Relaxed surfaces of ZrNb2Te6 (C2/m)

Miller indices refer to the conventional cell with roughly a = 15.3 Å, b = 3.7 Å, c = 9.5 Å, beta = 109.2°. A slab's termination, or an adsorbate's site, needn't be the most stable one. Unless it was free, the lattice is the bulk crystal's, which may come from another functional.

A (20-1) slab with H added as an adsorbate (1 H, 8 Nb, 24 Te and 4 Zr atoms), relaxed in RPBE with the first 24 atoms held:
37
Lattice="7.4803 0 0 1.8673 10.0648 0 0 0 25.7029" pbc="T T F"
Te 1.852 7.943 5.118
Te 5.592 7.943 5.118
Te 1.855 1.136 5.203
Te 5.595 1.136 5.203
Te 3.722 4.686 5.159
Te 7.462 4.686 5.159
Zr 1.854 3.46 6.997
Zr 5.594 3.46 6.997
Nb 3.719 6.964 7
Nb 7.46 6.964 7
Nb 5.596 10.023 7.002
Nb 9.336 10.023 7.002
Te 3.725 2.237 8.838
Te 7.465 2.237 8.838
Te 1.852 5.782 8.796
Te 5.592 5.782 8.796
Te 3.723 9.043 8.886
Te 7.463 9.043 8.886
Te 3.755 4.317 14.317
Te 7.495 4.317 14.317
Te 1.885 1.059 14.365
Te 5.625 1.059 14.365
Te 1.886 7.579 14.407
Te 5.626 7.579 14.407
Nb 1.85 3.342 16.218
Nb 3.799 6.368 16.199
Nb 7.48 6.38 16.205
Zr 1.887 9.865 16.18
Zr 5.648 9.938 16.194
Nb 5.62 3.429 16.279
Te 3.709 2.117 18.015
Te 7.542 2.104 18.001
Te 3.756 8.705 18.033
H 5.648 3.65 18.08
Te 1.891 5.439 18.082
Te 7.507 8.711 18.051
Te 5.631 5.661 18.157

A (20-1) slab with H added as an adsorbate (1 H, 8 Nb, 24 Te and 4 Zr atoms), relaxed in RPBE with the first 24 atoms held:
37
Lattice="7.4803 0 0 1.8673 10.0648 0 0 0 25.7029" pbc="T T F"
Te 1.852 7.943 5.118
Te 5.592 7.943 5.118
Te 1.855 1.136 5.203
Te 5.595 1.136 5.203
Te 3.722 4.686 5.159
Te 7.462 4.686 5.159
Zr 1.854 3.46 6.997
Zr 5.594 3.46 6.997
Nb 3.719 6.964 7
Nb 7.46 6.964 7
Nb 5.596 10.023 7.002
Nb 9.336 10.023 7.002
Te 3.725 2.237 8.838
Te 7.465 2.237 8.838
Te 1.852 5.782 8.796
Te 5.592 5.782 8.796
Te 3.723 9.043 8.886
Te 7.463 9.043 8.886
Te 3.755 4.317 14.317
Te 7.495 4.317 14.317
Te 1.885 1.059 14.365
Te 5.625 1.059 14.365
Te 1.886 7.579 14.407
Te 5.626 7.579 14.407
Nb 5.573 3.331 16.206
Nb 1.889 3.416 16.2
Nb 7.555 6.392 16.201
Zr 5.65 9.828 16.18
Zr 1.921 9.897 16.19
Nb 3.704 6.394 16.281
Te 3.757 2.148 17.973
Te 7.494 2.143 17.976
Te 7.517 8.675 18.04
Te 5.685 5.383 18.085
H 3.476 6.511 18.069
Te 3.78 8.806 18.092
Te 1.765 5.318 18.173

A (20-1) slab with H added as an adsorbate (1 H, 8 Nb, 24 Te and 4 Zr atoms), relaxed in RPBE with the first 24 atoms held:
37
Lattice="7.4803 0 0 1.8673 10.0648 0 0 0 25.7029" pbc="T T F"
Te 1.852 7.943 5.118
Te 5.592 7.943 5.118
Te 1.855 1.136 5.203
Te 5.595 1.136 5.203
Te 3.722 4.686 5.159
Te 7.462 4.686 5.159
Zr 1.854 3.46 6.997
Zr 5.594 3.46 6.997
Nb 3.719 6.964 7
Nb 7.46 6.964 7
Nb 5.596 10.023 7.002
Nb 9.336 10.023 7.002
Te 3.725 2.237 8.838
Te 7.465 2.237 8.838
Te 1.852 5.782 8.796
Te 5.592 5.782 8.796
Te 3.723 9.043 8.886
Te 7.463 9.043 8.886
Te 3.755 4.317 14.317
Te 7.495 4.317 14.317
Te 1.885 1.059 14.365
Te 5.625 1.059 14.365
Te 1.886 7.579 14.407
Te 5.626 7.579 14.407
Nb 7.545 6.433 16.167
Zr 5.62 9.877 16.186
Zr 1.895 9.961 16.212
Nb 1.999 3.443 16.288
Nb 5.483 3.453 16.294
Nb 3.763 6.253 16.321
H 3.741 4.377 16.793
Te 7.485 2.198 17.985
Te 3.76 8.673 18.036
Te 7.507 8.694 18.028
Te 3.76 2.095 18.082
Te 1.816 5.489 18.216
Te 5.703 5.488 18.204

A (20-1) slab (8 Nb, 24 Te and 4 Zr atoms), relaxed in RPBE with the first 24 atoms held:
36
Lattice="7.4803 0 0 1.8673 10.0648 0 0 0 25.7029" pbc="T T F"
Te 1.852 7.943 5.118
Te 5.592 7.943 5.118
Te 1.855 1.136 5.203
Te 5.595 1.136 5.203
Te 3.722 4.686 5.159
Te 7.462 4.686 5.159
Zr 1.854 3.46 6.997
Zr 5.594 3.46 6.997
Nb 3.719 6.964 7
Nb 7.46 6.964 7
Nb 5.596 10.023 7.002
Nb 9.336 10.023 7.002
Te 3.725 2.237 8.838
Te 7.465 2.237 8.838
Te 1.852 5.782 8.796
Te 5.592 5.782 8.796
Te 3.723 9.043 8.886
Te 7.463 9.043 8.886
Te 3.755 4.317 14.317
Te 7.495 4.317 14.317
Te 1.885 1.059 14.365
Te 5.625 1.059 14.365
Te 1.886 7.579 14.407
Te 5.626 7.579 14.407
Nb 1.878 3.348 16.204
Nb 5.622 3.356 16.203
Nb 3.766 6.398 16.204
Nb 7.5 6.394 16.206
Zr 1.886 9.896 16.204
Zr 5.628 9.907 16.205
Te 3.757 2.167 17.997
Te 7.496 2.164 17.996
Te 3.759 8.679 18.044
Te 7.498 8.678 18.045
Te 1.892 5.432 18.091
Te 5.631 5.433 18.096

A (20-1) slab with H added as an adsorbate (1 H, 8 Nb, 24 Te and 4 Zr atoms), relaxed in RPBE with the first 18 atoms held:
37
Lattice="7.4803 0 0 1.8673 10.0648 0 0 0 25.7029" pbc="T T F"
Te 1.852 7.943 5.118
Te 5.592 7.943 5.118
Te 1.855 1.136 5.203
Te 5.595 1.136 5.203
Te 3.722 4.686 5.159
Te 7.462 4.686 5.159
Zr 1.854 3.46 6.997
Zr 5.594 3.46 6.997
Nb 3.719 6.964 7
Nb 7.46 6.964 7
Nb 5.596 10.023 7.002
Nb 9.336 10.023 7.002
Te 3.725 2.237 8.838
Te 7.465 2.237 8.838
Te 1.852 5.782 8.796
Te 5.592 5.782 8.796
Te 3.723 9.043 8.886
Te 7.463 9.043 8.886
Te 3.677 3.963 14.185
Te 1.782 7.02 14.407
Te 5.554 7.219 14.542
Te 1.796 0.64 14.615
Te 5.586 0.669 14.63
Te 7.405 3.793 14.558
Zr 1.835 9.117 16.242
Nb 2.189 2.987 16.311
Nb 5.198 3.048 16.329
Nb 3.72 5.856 16.26
Nb 7.303 5.876 16.29
Zr 5.567 9.525 16.424
Te 7.433 2.063 18.026
H 7.41 0.315 18.056
Te 1.808 5.01 18.188
Te 3.689 8.142 18.184
Te 7.418 8.191 18.18
Te 3.697 1.728 18.308
Te 5.527 5.046 18.283

A (20-1) slab with H added as an adsorbate (1 H, 8 Nb, 24 Te and 4 Zr atoms), relaxed in RPBE with the first 18 atoms held:
37
Lattice="7.4803 0 0 1.8673 10.0648 0 0 0 25.7029" pbc="T T F"
Te 1.852 7.943 5.118
Te 5.592 7.943 5.118
Te 1.855 1.136 5.203
Te 5.595 1.136 5.203
Te 3.722 4.686 5.159
Te 7.462 4.686 5.159
Zr 1.854 3.46 6.997
Zr 5.594 3.46 6.997
Nb 3.719 6.964 7
Nb 7.46 6.964 7
Nb 5.596 10.023 7.002
Nb 9.336 10.023 7.002
Te 3.725 2.237 8.838
Te 7.465 2.237 8.838
Te 1.852 5.782 8.796
Te 5.592 5.782 8.796
Te 3.723 9.043 8.886
Te 7.463 9.043 8.886
Te 1.981 0.399 14.237
Te 7.587 3.504 14.281
Te 5.716 0.38 14.356
Te 3.844 3.573 14.372
Te 1.911 6.863 14.681
Te 5.763 6.874 14.715
Zr 2.075 9.487 16.205
Zr 5.627 9.537 16.235
Nb 1.946 2.623 16.254
Nb 5.751 2.59 16.261
Nb 7.594 5.278 16.349
Nb 3.827 5.544 16.297
Te 7.582 7.851 17.678
Te 3.841 7.995 17.995
Te 3.853 1.522 18.163
Te 7.581 1.468 18.154
Te 5.681 4.653 18.243
Te 2.006 4.626 18.263
H 7.612 8.024 19.363

A (20-1) slab with H added as an adsorbate (1 H, 8 Nb, 24 Te and 4 Zr atoms), relaxed in RPBE with the first 18 atoms held:
37
Lattice="7.4803 0 0 1.8673 10.0648 0 0 0 25.7029" pbc="T T F"
Te 1.852 7.943 5.118
Te 5.592 7.943 5.118
Te 1.855 1.136 5.203
Te 5.595 1.136 5.203
Te 3.722 4.686 5.159
Te 7.462 4.686 5.159
Zr 1.854 3.46 6.997
Zr 5.594 3.46 6.997
Nb 3.719 6.964 7
Nb 7.46 6.964 7
Nb 5.596 10.023 7.002
Nb 9.336 10.023 7.002
Te 3.725 2.237 8.838
Te 7.465 2.237 8.838
Te 1.852 5.782 8.796
Te 5.592 5.782 8.796
Te 3.723 9.043 8.886
Te 7.463 9.043 8.886
Te 7.47 4.682 14.225
Te 5.575 7.707 14.444
Te 3.713 4.503 14.625
Te 1.851 7.9 14.579
Te 1.89 1.325 14.698
Te 5.574 1.308 14.684
Nb 5.997 3.712 16.348
Nb 3.629 6.604 16.344
Nb 7.505 6.572 16.338
Nb 1.478 3.754 16.369
Zr 5.614 9.732 16.364
Zr 7.473 0.095 16.47
Te 3.733 2.406 17.649
Te 5.569 5.678 18.241
Te 7.474 2.398 18.331
Te 1.863 5.705 18.326
Te 7.483 8.828 18.291
Te 3.713 8.888 18.283
H 3.756 2.498 19.341

A (20-1) slab with H added as an adsorbate (1 H, 8 Nb, 24 Te and 4 Zr atoms), relaxed in RPBE with the first 18 atoms held:
37
Lattice="7.4803 0 0 1.8673 10.0648 0 0 0 25.7029" pbc="T T F"
Te 1.852 7.943 5.118
Te 5.592 7.943 5.118
Te 1.855 1.136 5.203
Te 5.595 1.136 5.203
Te 3.722 4.686 5.159
Te 7.462 4.686 5.159
Zr 1.854 3.46 6.997
Zr 5.594 3.46 6.997
Nb 3.719 6.964 7
Nb 7.46 6.964 7
Nb 5.596 10.023 7.002
Nb 9.336 10.023 7.002
Te 3.725 2.237 8.838
Te 7.465 2.237 8.838
Te 1.852 5.782 8.796
Te 5.592 5.782 8.796
Te 3.723 9.043 8.886
Te 7.463 9.043 8.886
Te 3.687 4.238 14.085
Te 5.528 0.943 14.389
Te 1.831 0.959 14.373
Te 5.55 7.462 14.414
Te 7.423 4.124 14.481
Te 1.848 7.513 14.475
Nb 2.145 3.185 16.235
Nb 5.216 3.189 16.244
Nb 3.7 6.104 16.194
Nb 7.502 6.26 16.151
Zr 5.529 9.727 16.236
Zr 9.279 9.949 16.28
H 3.678 4.212 16.682
Te 7.425 2.172 17.936
Te 3.673 8.479 18.015
Te 7.441 8.554 18.039
Te 1.776 5.309 18.137
Te 5.62 5.306 18.112
Te 3.674 1.904 18.198

A (20-1) slab with S added as an adsorbate (8 Nb, 1 S, 24 Te and 4 Zr atoms), relaxed in RPBE with the first 18 atoms held:
37
Lattice="7.4803 0 0 1.8673 10.0648 0 0 0 25.7029" pbc="T T F"
Te 1.852 7.943 5.118
Te 5.592 7.943 5.118
Te 1.855 1.136 5.203
Te 5.595 1.136 5.203
Te 3.722 4.686 5.159
Te 7.462 4.686 5.159
Zr 1.854 3.46 6.997
Zr 5.594 3.46 6.997
Nb 3.719 6.964 7
Nb 7.46 6.964 7
Nb 5.596 10.023 7.002
Nb 9.336 10.023 7.002
Te 3.725 2.237 8.838
Te 7.465 2.237 8.838
Te 1.852 5.782 8.796
Te 5.592 5.782 8.796
Te 3.723 9.043 8.886
Te 7.463 9.043 8.886
Te 7.503 4.244 14.108
Te 3.737 4.085 14.541
Te 1.891 7.489 14.504
Te 5.524 0.933 14.649
Te 1.914 0.899 14.652
Te 5.615 7.671 14.718
Nb 7.49 6.098 16.171
Nb 3.827 6.187 16.239
Nb 1.465 3.231 16.274
Nb 5.997 3.286 16.271
Zr 1.839 9.74 16.38
Zr 5.585 10.031 16.797
Te 3.746 2.696 18.112
Te 1.831 5.341 18.143
Te 5.679 5.38 18.186
Te 7.559 8.306 18.153
Te 3.635 8.357 18.182
Te 7.457 1.979 18.276
S 3.75 0.546 19.235

A (20-1) slab with S added as an adsorbate (8 Nb, 1 S, 24 Te and 4 Zr atoms), relaxed in RPBE with the first 18 atoms held:
37
Lattice="7.4803 0 0 1.8673 10.0648 0 0 0 25.7029" pbc="T T F"
Te 1.852 7.943 5.118
Te 5.592 7.943 5.118
Te 1.855 1.136 5.203
Te 5.595 1.136 5.203
Te 3.722 4.686 5.159
Te 7.462 4.686 5.159
Zr 1.854 3.46 6.997
Zr 5.594 3.46 6.997
Nb 3.719 6.964 7
Nb 7.46 6.964 7
Nb 5.596 10.023 7.002
Nb 9.336 10.023 7.002
Te 3.725 2.237 8.838
Te 7.465 2.237 8.838
Te 1.852 5.782 8.796
Te 5.592 5.782 8.796
Te 3.723 9.043 8.886
Te 7.463 9.043 8.886
Te 3.108 3.251 14.236
Te 1.31 0.091 14.318
Te 4.905 0.102 14.323
Te 6.838 3.267 14.26
Te 4.958 6.611 14.759
Te 8.708 6.665 15.047
Nb 1.254 2.313 16.214
Nb 4.96 2.354 16.231
Zr 8.713 9.473 16.219
Nb 3.176 4.992 16.327
Nb 6.748 5.007 16.322
Zr 4.976 9.219 16.434
Te 2.903 7.513 17.783
Te 7.047 7.522 17.787
Te 3.092 1.46 18.149
Te 6.839 1.313 18.214
Te 1.206 4.341 18.242
Te 4.981 4.378 18.336
S 4.978 8.389 18.978

A (20-1) slab (8 Nb, 24 Te and 4 Zr atoms), relaxed in RPBE with the first 18 atoms held:
36
Lattice="7.4803 0 0 1.8673 10.0648 0 0 0 25.7029" pbc="T T F"
Te 1.852 7.943 5.118
Te 5.592 7.943 5.118
Te 1.855 1.136 5.203
Te 5.595 1.136 5.203
Te 3.722 4.686 5.159
Te 7.462 4.686 5.159
Zr 1.854 3.46 6.997
Zr 5.594 3.46 6.997
Nb 3.719 6.964 7
Nb 7.46 6.964 7
Nb 5.596 10.023 7.002
Nb 9.336 10.023 7.002
Te 3.725 2.237 8.838
Te 7.465 2.237 8.838
Te 1.852 5.782 8.796
Te 5.592 5.782 8.796
Te 3.723 9.043 8.886
Te 7.463 9.043 8.886
Te 7.413 4.744 14.297
Te 1.776 1.394 14.539
Te 5.549 1.416 14.534
Te 1.794 7.958 14.547
Te 5.549 8.006 14.601
Te 3.663 4.592 14.651
Nb 3.71 6.748 16.306
Nb 7.399 6.697 16.322
Zr 7.392 0.141 16.397
Zr 3.661 0.337 16.442
Nb 1.446 3.628 16.366
Nb 5.879 3.648 16.367
Te 3.667 2.645 18.075
Te 1.807 5.75 18.194
Te 5.536 5.758 18.221
Te 3.674 9.02 18.203
Te 7.397 8.969 18.202
Te 7.396 2.404 18.337
